Relaxed crystal structures

BiSc3S6 (P21/m), relaxed in r2SCAN:
{"group": "P2_1/m", "cell": {"a": 10.75, "b": 3.814, "c": 10.878, "beta": 109.66}, "sites": [["Bi", "2e", 0.0356, 0.25, 0.1917], ["Sc", "2e", 0.1608, 0.25, 0.586], ["Sc", "2e", 0.4417, 0.25, 0.3371], ["Sc", "2e", 0.6692, 0.25, 0.9953], ["S", "2e", 0.1222, 0.25, 0.9699], ["S", "2e", 0.3911, 0.25, 0.5576], ["S", "2e", 0.4799, 0.25, 0.1143], ["S", "2e", 0.7213, 0.25, 0.7715], ["S", "2e", 0.7976, 0.25, 0.2469], ["S", "2e", 0.9197, 0.25, 0.5836]]}

TlScS2 (R-3m), relaxed in r2SCAN:
{"group": "R-3m", "cell": {"a": 3.795, "c": 22.398}, "sites": [["Tl", "3a", 0, 0, 0], ["Sc", "3b", 0, 0, 0.5], ["S", "6c", 0, 0, 0.2295]]}

Sc2SnS4 (Pnma), relaxed in r2SCAN:
{"group": "Pnma", "cell": {"a": 11.679, "b": 3.752, "c": 13.796}, "sites": [["Sn", "4c", 0.791, 0.25, 0.6746], ["Sc", "4c", 0.4175, 0.25, 0.0972], ["Sc", "4c", 0.4475, 0.25, 0.6042], ["S", "4c", 0.204, 0.25, 0.1623], ["S", "4c", 0.1228, 0.25, 0.4723], ["S", "4c", 0.5192, 0.25, 0.7875], ["S", "4c", 0.4119, 0.25, 0.4254]]}

Cu3ScS3 (R-3), relaxed in r2SCAN:
{"group": "R-3", "cell": {"a": 6.531, "c": 18.439}, "sites": [["Sc", "6c", 0, 0, 0.1663], ["S", "18f", 0.3347, 0.3296, 0.087], ["Cu", "18f", 0.3313, 0.3337, 0.9571]]}

Cu3ScS3 (P-31m), relaxed in r2SCAN:
{"group": "P-31m", "cell": {"a": 6.52, "c": 6.147}, "sites": [["Cu", "6k", 0.3359, 0, 0.371], ["Sc", "2c", "1/3", "2/3", 0], ["S", "6k", 0.3355, 0, 0.7616]]}

Cu3ScS3 (P63/mmc), relaxed in r2SCAN:
{"group": "P6_3/mmc", "cell": {"a": 3.767, "c": 18.803}, "sites": [["Sc", "2a", 0, 0, 0], ["Cu", "4f", "1/3", "2/3", 0.1279], ["Cu", "2d", "1/3", "2/3", 0.75], ["S", "2c", "1/3", "2/3", 0.25], ["S", "4f", "1/3", "2/3", 0.5788]]}
